Relaxed point defects in HgCd2S3 (Cc)

Each is one defect in a periodic cell, named by the atoms that it adds and removes. Nearby atoms may have rearranged, and its site needn't be the most stable one. Unless it was free, the lattice is the bulk crystal's, which may come from another functional.

Si in place of one S atom (Cd16Hg8S23Si, charge +4), relaxed in r2SCAN+rVV10:
48
Lattice="5.9931 -6.2182 -6.7756 5.9931 6.2182 -6.7756 8.3714 -6.2182 6.7745" pbc="T T T"
Hg 10.937 -1.077 -10.105
Cd 14.528 -2.857 -9.795
S 9.693 -3.204 -9.441
S 9.679 0.952 -9.219
S 13.228 -0.9 -9.129
Cd 9.788 -3.691 -7.037
Cd 16.816 -3.171 -6.699
Hg 9.418 0.619 -6.727
Cd 13.245 -1.024 -6.619
Hg 13.12 -5.233 -6.2
S 8.331 -5.336 -5.975
S 5.467 1.034 -5.975
S 11.854 0.956 -5.971
S 15.558 -5.19 -5.906
S 11.919 -3.073 -5.947
S 7.932 3.397 -5.593
Si 7.55 1.278 -5.347
Cd 8.505 -5.25 -3.481
Cd 11.993 1.061 -3.488
Hg 12.062 -7.399 -3.445
Cd 15.725 -5.208 -3.353
Cd 12.016 -3.104 -3.397
Cd 4.817 0.913 -3.433
Cd 4.769 -3.179 -3.322
S 7.457 0.962 -3.196
Hg 8.612 -1.387 -2.877
S 14.511 -7.317 -2.691
S 10.911 -5.24 -2.663
S 14.432 -3.152 -2.674
S 7.18 -3.273 -2.568
S 3.655 -1.086 -2.536
S 10.957 -1.015 -2.487
S 10.899 -9.382 -2.446
Cd 13.969 -7.443 -0.329
Hg 10.332 -5.232 -0.278
Cd 14.108 -2.753 -0.282
Hg 14.269 -11.449 -0.085
Cd 7.153 -3.278 -0.011
Cd 3.574 -1.181 -0.032
Cd 10.671 -1.058 0.045
S 9.552 -3.162 0.819
S 5.959 -1.184 0.765
S 13.21 -9.37 0.93
S 9.671 -7.302 0.88
S 13.005 -0.943 0.933
Cd 9.661 -3.23 3.349
Hg 9.602 -7.208 3.442
S 8.363 -5.182 4.19

Si in place of one S atom (Cd16Hg8S23Si, charge -1, atomic moments summing to 0.5 μB), relaxed in r2SCAN+rVV10:
48
Lattice="5.9931 -6.2182 -6.7756 5.9931 6.2182 -6.7756 8.3714 -6.2182 6.7745" pbc="T T T"
Cd 14.342 -3.11 -10.149
Hg 10.735 -0.962 -10.025
S 9.663 -3.211 -9.43
S 13.199 -1.028 -9.273
S 9.607 1.148 -9.303
Cd 9.543 -3.25 -6.895
Hg 13.159 -5.104 -6.762
Cd 6.008 3.131 -6.771
Hg 5.969 -5.218 -6.726
Cd 13.107 -0.969 -6.737
Hg 9.236 0.983 -6.582
Si 8.378 -1.19 -6.033
S 8.399 -5.265 -5.906
S 15.586 -5.151 -5.916
S 11.923 -3.062 -5.914
S 11.896 1.067 -5.903
S 8.381 3.281 -5.909
Hg 8.495 -1.084 -3.643
Cd 4.934 0.973 -3.479
Hg 11.863 -7.252 -3.432
Cd 8.351 -5.154 -3.363
Cd 15.617 -5.162 -3.383
Cd 4.884 -3.099 -3.413
Cd 11.952 -3.062 -3.372
Cd 11.972 1.013 -3.388
S 14.354 -7.255 -2.713
S 10.77 -5.147 -2.551
S 3.643 -1.026 -2.611
S 10.762 -9.352 -2.537
S 7.21 -3.11 -2.458
S 14.36 -3.128 -2.54
S 7.259 1.004 -2.519
S 10.833 -1.019 -2.427
Cd 14.349 -7.308 -0.205
Cd 3.657 -1.007 -0.088
Cd 10.762 -9.313 -0.003
Hg 10.778 -5.182 0.03
Cd 7.166 -3.157 0.048
Cd 10.776 -1.02 0.076
S 13.157 -9.303 0.814
S 9.545 -7.261 0.835
S 13.237 -5.227 0.759
S 6.015 -1.03 0.802
S 9.578 -3.106 0.856
S 13.165 -1.069 0.914
Hg 9.563 -7.252 3.418
Cd 9.622 -3.125 3.389
S 8.382 -5.154 4.244

Si in place of one S atom (Cd16Hg8S23Si, charge +1, atomic moments summing to 0.6 μB), relaxed in r2SCAN+rVV10:
48
Lattice="5.9931 -6.2182 -6.7756 5.9931 6.2182 -6.7756 8.3714 -6.2182 6.7745" pbc="T T T"
Hg 10.787 -1.037 -10.127
S 13.198 -1.23 -9.28
S 9.685 1.093 -9.295
S 9.613 -3.088 -9.123
Cd 13.202 -1.021 -6.769
Hg 9.46 1.072 -6.773
Cd 6.016 3.22 -6.795
Cd 9.613 -3.155 -6.588
Hg 13.218 -5.277 -6.183
S 8.411 3.376 -6.051
S 8.303 -5.15 -5.873
S 15.665 -5.187 -5.893
S 12.031 -3.096 -5.882
S 11.923 0.982 -5.936
Si 7.854 -0.103 -5.3
Hg 8.805 -1.973 -4.025
Cd 8.459 3.08 -3.551
Cd 4.784 1.168 -3.496
Cd 4.903 -3.059 -3.373
S 7.366 0.741 -3.359
Cd 11.97 0.891 -3.409
Cd 15.606 -9.355 -3.262
Hg 11.931 -7.379 -3.256
Cd 8.326 -5.37 -3.335
Cd 15.676 -5.218 -3.331
Cd 12.098 -3.133 -3.3
S 10.777 -5.205 -2.63
S 3.723 -0.945 -2.62
S 10.771 -9.482 -2.526
S 14.407 -7.251 -2.505
S 14.483 -3.14 -2.548
S 10.794 -1.146 -2.499
S 7.236 -3.27 -2.442
Hg 10.583 -5.112 -0.098
Cd 3.616 -0.823 -0.119
Hg 14.243 -11.374 0.001
Cd 10.76 -9.292 -0.001
Cd 14.158 -7.111 -0.007
Cd 10.726 -1.109 0.005
Cd 7.172 -3.169 0.067
S 9.582 -7.247 0.846
S 13.011 -4.983 0.752
S 13.155 -9.244 0.863
S 5.938 -1.114 0.882
S 13.106 -1.02 0.882
S 9.524 -3.088 0.976
Hg 9.646 -7.238 3.424
S 8.365 -5.2 4.235

Si in place of one S atom (Cd16Hg8S23Si, charge +3, atomic moments summing to 0.6 μB), relaxed in r2SCAN+rVV10:
48
Lattice="5.9931 -6.2182 -6.7756 5.9931 6.2182 -6.7756 8.3714 -6.2182 6.7745" pbc="T T T"
Cd 14.487 -2.787 -10.179
Hg 10.763 -0.907 -10.182
S 9.587 -3.082 -9.426
S 13.138 -0.937 -9.275
S 9.558 1.003 -9.063
Cd 9.834 -3.46 -7.01
Cd 6.125 3.26 -6.858
Cd 16.752 -3.136 -6.777
Cd 13.185 -0.982 -6.766
Hg 9.471 1.035 -6.494
Hg 13.307 -5.17 -6.259
S 8.303 -5.069 -5.98
S 15.713 -5.234 -5.868
S 12.008 -3.057 -5.93
S 11.943 1.039 -5.937
S 8.45 3.419 -5.933
S 5.661 0.821 -5.844
Si 7.602 0.437 -4.918
Hg 8.351 -1.601 -3.722
Hg 11.963 -7.421 -3.507
Cd 8.448 -5.243 -3.478
Cd 11.989 -3.068 -3.355
Cd 11.885 0.944 -3.424
Cd 4.793 1.075 -3.372
Cd 15.647 -5.198 -3.312
Cd 4.728 -3.195 -3.264
S 7.353 1.171 -2.899
S 14.418 -7.323 -2.696
S 10.867 -5.236 -2.678
S 3.644 -1.005 -2.653
S 14.374 -3.162 -2.572
S 10.641 -1.099 -2.628
S 10.804 -9.396 -2.517
S 7.129 -3.32 -2.48
Cd 13.929 -7.588 -0.335
Hg 10.276 -5.231 -0.293
Cd 3.599 -0.822 -0.151
Hg 14.242 -11.53 -0.063
Cd 10.718 -1.104 -0.113
Cd 7.178 -3.115 0.053
S 5.974 -1.013 0.722
S 9.587 -3.145 0.839
S 13.071 -1.132 0.844
S 9.591 -7.302 0.858
S 13.118 -9.468 0.961
Hg 9.556 -7.263 3.444
Cd 9.557 -3.253 3.368
S 8.287 -5.23 4.196

Li in place of one Hg atom (Cd16Hg7LiS24, charge +1), relaxed in r2SCAN+rVV10:
48
Lattice="5.9931 -6.2182 -6.7756 5.9931 6.2182 -6.7756 8.3714 -6.2182 6.7745" pbc="T T T"
Hg 10.865 -0.936 -9.505
S 9.639 -3.125 -9.27
S 13.301 -1.036 -9.259
S 9.542 1.109 -9.257
Hg 13.225 -5.17 -6.727
Cd 9.571 -3.138 -6.67
Cd 5.955 -0.977 -6.731
Cd 13.23 -0.999 -6.697
Hg 9.591 1.14 -6.6
Li 6.161 -4.806 -6.512
S 15.666 -5.231 -5.97
S 12.005 -3.078 -5.98
S 8.384 -1.009 -6.006
S 8.376 -5.16 -5.897
S 8.371 3.233 -5.909
S 12.052 1.066 -5.835
Cd 15.832 -8.881 -3.556
Cd 15.568 -5.34 -3.451
Cd 11.943 -3.191 -3.453
Hg 8.114 -1.108 -3.468
Hg 11.838 -7.328 -3.419
Cd 8.401 -5.135 -3.408
Cd 4.745 -3.053 -3.41
Cd 4.812 1.029 -3.428
Cd 8.382 3.056 -3.381
Cd 11.852 0.906 -3.316
S 10.594 -1.184 -2.752
S 14.339 -3.308 -2.664
S 10.757 -9.413 -2.492
S 14.285 -7.309 -2.506
S 10.769 -5.217 -2.52
S 7.1 -3.188 -2.476
S 3.594 -0.976 -2.513
S 7.165 1.037 -2.53
Cd 10.752 -1.016 -0.276
Cd 14.438 -3.041 -0.169
S 13.351 -0.657 -0.136
Hg 10.856 -5.231 0.025
Cd 7.221 -3.09 0.046
Cd 3.612 -0.931 0.022
Cd 10.818 -9.304 0.055
S 13.25 -5.026 0.836
S 9.668 -3.062 0.795
S 6.011 -1.038 0.831
S 13.173 -9.245 0.875
S 9.605 -7.231 0.926
Hg 9.578 -7.42 3.457
S 7.986 -5.854 4.9

Li in place of one Hg atom (Cd32Hg15LiS48, charge -1), relaxed in r2SCAN+rVV10:
96
Lattice="14.3645 0 -0.0011 -2.402 12.4365 6.7753 -2.402 -12.4365 6.7753" pbc="T T T"
S 13.225 -0.946 0.737
S 5.964 -1.049 0.817
S 2.296 1.041 0.802
S 9.597 1.04 0.842
Hg 13.173 -1.04 3.232
Cd 2.378 1.026 3.303
Cd 13.17 3.107 3.306
Cd 5.979 -5.183 3.375
Cd 13.157 -5.169 3.381
Cd 2.39 -3.091 3.376
Cd 9.587 -3.108 3.378
Hg 5.981 -1.03 3.375
Cd 9.582 1.033 3.378
Cd 5.982 3.112 3.375
Hg 2.382 5.157 3.376
Hg 9.589 5.182 3.378
S 4.803 -7.25 4.231
S 11.997 -7.244 4.237
S 1.193 -5.163 4.211
S 8.369 -5.168 4.21
S 4.777 -3.127 4.232
S 11.97 -3.099 4.232
S 1.198 -1.031 4.233
S 8.391 -1.038 4.239
S 11.974 1.041 4.207
S 4.762 1.053 4.213
S 1.182 3.08 4.238
S 8.366 3.093 4.235
S 4.8 5.185 4.237
S 11.998 5.176 4.232
S 1.196 7.263 4.213
S 8.366 7.269 4.213
Li -2.387 -11.377 6.786
Hg 4.791 -11.392 6.776
Cd 1.158 -9.386 6.787
Cd 8.451 -9.333 6.786
Cd 4.778 -7.254 6.762
Cd 11.929 -7.314 6.787
Hg 1.184 -5.184 6.77
Hg 8.38 -5.181 6.775
Cd -2.394 -3.102 6.766
Cd 4.781 -3.11 6.762
Cd 1.178 -1.023 6.752
Cd 8.38 -1.031 6.774
Hg 4.786 1.041 6.77
Hg 11.955 1.026 6.75
Cd 1.193 3.108 6.761
Cd 8.381 3.112 6.771
Cd -2.4 5.187 6.767
Cd 4.775 5.19 6.766
Hg 1.184 7.284 6.772
Hg 8.378 7.27 6.778
Cd 4.784 9.334 6.761
Cd 11.943 9.374 6.767
Cd 8.428 11.409 6.775
Cd 1.146 11.466 6.777
S 10.821 -9.409 7.58
S 3.564 -9.303 7.616
S -0.013 -7.266 7.595
S 7.171 -7.278 7.593
S 3.603 -5.179 7.621
S 10.796 -5.186 7.611
S -0.008 -3.086 7.621
S 7.163 -3.091 7.619
S 10.762 -1.054 7.635
S 3.569 -1.05 7.596
S 0.007 1.043 7.625
S 7.194 1.041 7.632
S 3.575 3.132 7.621
S 10.765 3.13 7.629
S -0.004 5.176 7.6
S 7.166 5.175 7.605
S 3.603 7.261 7.621
S 10.793 7.267 7.62
S -0.017 9.355 7.619
S 7.167 9.362 7.618
Cd 10.764 -5.177 10.146
Cd 3.573 -5.183 10.151
Cd -0.014 -3.102 10.152
Cd 7.186 -3.105 10.157
Hg 3.592 -1.034 10.156
Hg 10.705 -0.923 10.22
Cd -0.024 1.025 10.155
Cd 7.224 1.041 10.176
Cd 3.583 3.113 10.152
Cd 10.742 3.072 10.172
Hg -0.018 5.167 10.159
Hg 7.185 5.163 10.174
S 2.373 -3.125 11.003
S 9.571 -3.122 10.997
S -1.198 -1.045 11.007
S 5.993 -1.033 11.002
S 2.372 1.051 10.985
S -1.215 3.092 11.011
S 5.956 3.089 11.012
S 9.543 1.089 11.133

N in place of one S atom (Cd16Hg8NS23, charge +1), relaxed in r2SCAN+rVV10:
48
Lattice="5.9931 -6.2182 -6.7756 5.9931 6.2182 -6.7756 8.3714 -6.2182 6.7745" pbc="T T T"
Hg 10.555 -1.172 -9.847
S 13.086 -1.062 -9.416
S 9.533 1.069 -9.305
S 9.451 -3.287 -9.109
Cd 13.233 -0.865 -6.905
Hg 13.299 -5.181 -6.764
Cd 6.08 -1.069 -6.788
Cd 6.054 3.164 -6.762
Hg 9.487 1.062 -6.726
Cd 9.706 -3.383 -6.52
S 12.194 -3.004 -6.13
S 15.725 -5.188 -5.956
S 8.477 -1.173 -6.005
S 8.45 3.262 -5.971
S 11.949 1.044 -5.925
N 9.418 -5.18 -5.218
Cd 7.73 -5.19 -3.781
S 10.4 -5.159 -3.729
Hg 11.931 -7.209 -3.571
Cd 11.953 -3.097 -3.624
Hg 8.38 -1.013 -3.463
Cd 15.541 -5.204 -3.435
Cd 11.904 1.032 -3.395
Cd 8.399 3.131 -3.445
Cd 15.471 -9.288 -3.296
Cd 4.842 1.018 -3.283
Cd 4.647 -2.983 -3.215
S 10.785 -9.283 -2.565
S 7.106 -3.095 -2.638
S 10.798 -1.099 -2.569
S 7.252 1.063 -2.585
S 14.278 -7.208 -2.533
S 14.238 -3.224 -2.515
S 3.503 -0.918 -2.326
Cd 7.251 -3.266 -0.12
Hg 13.734 -11.405 -0.018
Cd 10.762 -9.256 -0.041
Cd 10.79 -1.107 -0.043
Cd 3.718 -0.774 0.267
S 6.206 -1.132 0.643
Hg 10.895 -5.217 0.653
S 9.555 -7.262 0.93
S 13.339 -5.184 0.922
S 9.586 -3.125 0.904
S 13.132 -9.216 0.97
S 13.135 -1.123 1.007
Hg 9.48 -7.356 3.58
S 8.307 -5.178 4.309

N in place of one S atom (Cd16Hg8NS23, charge +3, atomic moments summing to 1.3 μB), loosely relaxed in r2SCAN+rVV10:
48
Lattice="5.9931 -6.2182 -6.7756 5.9931 6.2182 -6.7756 8.3714 -6.2182 6.7745" pbc="T T T"
Hg 11.027 -1.527 -10.328
Cd 14.351 -2.974 -10.03
S 9.558 -3.247 -9.394
S 13.167 -0.856 -9.305
S 8.948 0.029 -7.981
N 8.339 -1.059 -7.028
Cd 9.561 -3.012 -6.876
Cd 13.187 -1.053 -6.804
Hg 6.086 -5.245 -6.746
Hg 13.091 -5.047 -6.727
Hg 9.989 1.874 -6.158
S 15.58 -5.16 -5.983
S 8.443 -5.017 -5.912
S 11.882 -2.982 -5.919
S 8.227 3.417 -5.827
Cd 15.104 -5.289 -3.562
Cd 5.094 -2.629 -3.586
Hg 11.802 -7.301 -3.462
Cd 8.475 -5.089 -3.412
Cd 11.966 -3.123 -3.392
Cd 4.717 0.893 -3.441
Cd 12.064 1.101 -3.263
Hg 8.467 -0.847 -2.786
S 14.263 -7.416 -2.692
S 10.818 -5.174 -2.551
S 14.381 -3.151 -2.579
S 7.1 1.163 -2.563
S 10.733 -9.363 -2.499
S 7.266 -3.058 -2.52
S 3.505 -1.114 -2.513
S 10.89 -1.007 -2.537
Cd 14.373 -7.355 -0.195
Cd 14.276 -3.196 -0.081
Cd 10.794 -9.292 0.041
Hg 10.89 -5.235 0
Cd 7.308 -3.028 0.038
Cd 10.804 -1.008 0.02
Cd 3.62 -0.838 -0.013
S 13.218 -9.358 0.804
S 9.572 -7.245 0.792
S 13.311 -5.32 0.82
S 9.696 -3.124 0.757
S 13.198 -1.061 0.795
S 6.003 -1.011 0.774
S 6.197 -5.138 0.945
Hg 9.46 -7.251 3.302
Cd 9.577 -3.172 3.252
S 8.447 -5.172 4.265

N in place of one S atom (Cd16Hg8NS23, charge +2, atomic moments summing to 0.7 μB), loosely relaxed in r2SCAN+rVV10:
48
Lattice="5.9931 -6.2182 -6.7756 5.9931 6.2182 -6.7756 8.3714 -6.2182 6.7745" pbc="T T T"
Hg 10.553 -1.146 -9.896
S 13.111 -1.098 -9.411
S 9.541 1.076 -9.308
S 9.461 -3.262 -9.126
Cd 13.227 -0.895 -6.885
Hg 13.36 -5.167 -6.758
Cd 6.046 -1.054 -6.796
Cd 6.029 3.149 -6.764
Hg 9.533 1.065 -6.749
Cd 9.676 -3.275 -6.562
S 12.159 -3.025 -6.115
S 8.445 -1.131 -6.002
S 8.423 3.219 -5.956
S 15.738 -5.191 -5.93
S 11.968 1.047 -5.93
N 9.541 -5.18 -5.271
S 10.498 -5.183 -3.899
Hg 11.946 -7.485 -3.622
Cd 11.971 -2.955 -3.616
Cd 7.864 -5.187 -3.522
Hg 8.397 -0.937 -3.482
Cd 15.539 -5.197 -3.416
Cd 11.94 1.019 -3.404
Cd 8.386 3.077 -3.445
Cd 15.475 -9.254 -3.288
Cd 4.813 1.016 -3.284
Cd 4.673 -2.997 -3.228
S 7.148 -3.044 -2.632
S 10.745 -9.357 -2.506
S 14.251 -7.188 -2.536
S 14.226 -3.224 -2.511
S 10.776 -1.057 -2.529
S 7.21 1.058 -2.548
S 3.503 -0.939 -2.345
Hg 13.745 -11.406 -0.065
Cd 7.249 -3.235 -0.099
Cd 10.794 -9.257 0.03
Cd 10.814 -1.11 0.002
Cd 3.673 -0.876 0.217
S 6.167 -1.098 0.64
Hg 10.88 -5.211 0.683
S 9.551 -7.265 0.932
S 13.322 -5.182 0.934
S 9.58 -3.114 0.915
S 13.17 -9.233 0.974
S 13.167 -1.108 1.004
Hg 9.475 -7.366 3.57
S 8.336 -5.169 4.283

N in place of one S atom (Cd32Hg16NS47, charge -1), relaxed in r2SCAN+rVV10:
96
Lattice="14.3645 0 -0.0011 -2.402 12.4365 6.7753 -2.402 -12.4365 6.7753" pbc="T T T"
S 5.926 -1.042 0.81
S 13.208 -0.952 0.765
N 2.546 1.043 0.925
S 9.584 1.04 0.869
Cd 2.397 1.029 3.094
Hg -1.145 -1.083 3.281
Hg 6.017 -1.015 3.349
Cd 13.173 3.11 3.349
Cd 5.956 -5.179 3.387
Cd 13.152 -5.179 3.395
Cd 2.382 -3.097 3.388
Cd 9.582 -3.11 3.387
Cd 9.58 1.034 3.404
Cd 5.985 3.106 3.385
Hg 2.352 5.15 3.365
Hg 9.592 5.169 3.364
S 4.78 -7.255 4.239
S 1.188 -5.177 4.214
S 8.361 -5.174 4.206
S 4.778 -3.109 4.234
S 11.962 -3.112 4.25
S 1.231 -0.993 4.216
S 4.745 1.046 4.183
S 11.98 1.025 4.192
S 1.196 3.034 4.207
S 4.78 5.177 4.239
S 1.181 7.263 4.224
S 8.36 7.258 4.208
S 11.988 -7.258 4.251
S 8.4 -1.042 4.266
S 8.367 3.092 4.255
S 11.987 5.174 4.251
Cd 1.173 -1.024 6.745
Hg -2.384 1.032 6.726
Hg 4.797 1.045 6.719
Cd 1.189 3.112 6.736
Hg 4.773 -11.389 6.804
Cd 8.414 -9.352 6.773
Cd 4.749 -7.272 6.773
Cd 11.935 -7.29 6.798
Hg 1.165 -5.238 6.775
Hg 8.375 -5.186 6.761
Cd -2.389 -3.108 6.789
Cd 4.77 -3.112 6.763
Cd 8.366 -1.035 6.802
Cd 8.381 3.11 6.79
Cd -2.403 5.185 6.792
Cd 4.754 5.19 6.768
Hg 1.16 7.349 6.788
Hg 8.374 7.279 6.762
Cd 4.766 9.347 6.77
Cd 11.944 9.363 6.773
Cd 8.399 11.423 6.786
Cd 1.071 -9.59 6.91
Cd 1.042 11.668 6.9
Hg -1.872 -11.356 6.957
S 10.793 -9.388 7.6
S 3.531 -9.313 7.629
S -0.015 -7.337 7.591
S 7.162 -7.287 7.589
S 3.589 -5.184 7.627
S 10.781 -5.187 7.631
S -0.003 -3.098 7.638
S 7.155 -3.102 7.63
S 3.571 -1.041 7.595
S 10.762 -1.045 7.629
S 0.007 1.046 7.645
S 3.569 3.122 7.621
S 10.766 3.118 7.643
S -0.001 5.187 7.608
S 7.157 5.18 7.597
S 3.588 7.268 7.629
S 10.779 7.27 7.632
S -0.029 9.426 7.63
S 7.161 9.366 7.627
S 7.187 1.041 7.657
Hg 3.579 -1.026 10.147
Cd 3.554 -5.19 10.16
Cd 10.745 -5.172 10.17
Cd -0.035 -3.082 10.183
Cd 7.184 -3.114 10.167
Hg -3.594 -0.94 10.193
Cd -0.048 1.025 10.181
Cd 7.178 1.031 10.201
Cd 3.563 3.11 10.154
Cd 10.753 3.071 10.181
Hg -0.054 5.104 10.174
Hg 7.196 5.168 10.154
S 2.366 -3.123 11.012
S 9.564 -3.104 11.008
S 5.979 -1.049 11.022
S 2.36 1.051 11.004
S 5.948 3.098 11.012
S -1.208 -1.03 11.102
S 9.533 1.066 11.117
S -1.247 3.062 11.101

N in place of one S atom (Cd32Hg16NS47, atomic moments summing to 0.8 μB), loosely relaxed in r2SCAN+rVV10:
96
Lattice="14.3645 0 -0.0011 -2.402 12.4365 6.7753 -2.402 -12.4365 6.7753" pbc="T T T"
S 5.914 -1.03 0.816
S 13.201 -0.963 0.793
N 2.507 1.04 0.923
S 9.586 1.04 0.865
Cd 2.398 1.038 3.102
Hg -1.179 -1.057 3.333
Cd 5.971 -5.18 3.381
Cd 13.154 -5.187 3.38
Cd 2.381 -3.099 3.378
Cd 9.58 -3.107 3.377
Hg 5.993 -1.022 3.365
Cd 9.577 1.028 3.398
Cd 5.983 3.102 3.382
Cd 13.163 3.104 3.352
Hg 2.36 5.17 3.373
Hg 9.58 5.171 3.374
S 4.791 -7.261 4.233
S 11.992 -7.259 4.245
S 1.182 -5.174 4.218
S 8.367 -5.169 4.214
S 4.767 -3.124 4.234
S 11.961 -3.119 4.24
S 1.226 -0.99 4.195
S 4.733 1.047 4.19
S 11.964 1.035 4.215
S 1.19 3.045 4.195
S 8.36 3.089 4.249
S 4.781 5.18 4.234
S 11.987 5.172 4.238
S 1.183 7.275 4.221
S 8.366 7.261 4.215
S 8.385 -1.044 4.253
Cd 1.187 -1.033 6.727
Hg 4.788 1.042 6.73
Cd 1.196 3.123 6.727
Hg 4.787 -11.395 6.792
Cd 8.415 -9.359 6.757
Cd 4.76 -7.292 6.762
Cd 11.95 -7.295 6.785
Hg 1.173 -5.249 6.784
Hg 8.368 -5.198 6.772
Cd -2.385 -3.121 6.779
Cd 4.774 -3.128 6.761
Cd 8.369 -1.04 6.785
Hg -2.4 1.033 6.767
Cd 8.376 3.112 6.782
Cd -2.395 5.195 6.776
Cd 4.767 5.207 6.761
Hg 1.17 7.344 6.786
Hg 8.368 7.284 6.772
Cd -2.404 9.365 6.778
Cd 4.772 9.364 6.761
Cd 8.401 11.433 6.763
Cd 1.065 11.683 6.84
Cd 1.084 -9.604 6.851
Hg -1.932 -11.396 7.037
S 10.795 -9.394 7.601
S 3.517 -9.33 7.624
S -0.01 -7.372 7.594
S 7.166 -7.303 7.595
S 3.591 -5.208 7.623
S 10.785 -5.205 7.62
S 0 -3.112 7.625
S 7.158 -3.11 7.628
S 3.571 -1.055 7.593
S 10.762 -1.062 7.626
S 0.014 1.045 7.612
S 7.189 1.038 7.645
S 3.57 3.137 7.612
S 10.763 3.134 7.637
S -0.002 5.202 7.608
S 7.162 5.189 7.604
S 3.59 7.286 7.625
S 10.784 7.281 7.621
S 7.163 9.381 7.622
S -0.015 9.456 7.619
Hg 3.599 -1.027 10.147
Cd -0.021 1.029 10.141
Cd 3.579 3.102 10.142
Cd 3.568 -5.191 10.155
Cd 10.752 -5.179 10.155
Cd -0.016 -3.076 10.17
Cd 7.196 -3.118 10.162
Hg 10.743 -0.953 10.19
Cd 7.211 1.032 10.184
Cd 10.746 3.064 10.171
Hg -0.034 5.129 10.181
Hg 7.193 5.173 10.166
S 2.373 -3.121 11.008
S 9.573 -3.117 11.013
S 5.999 -1.046 11.009
S 2.368 1.048 10.997
S 5.961 3.089 11.002
S -1.209 -1.017 11.067
S 9.551 1.063 11.142
S -1.241 3.058 11.069
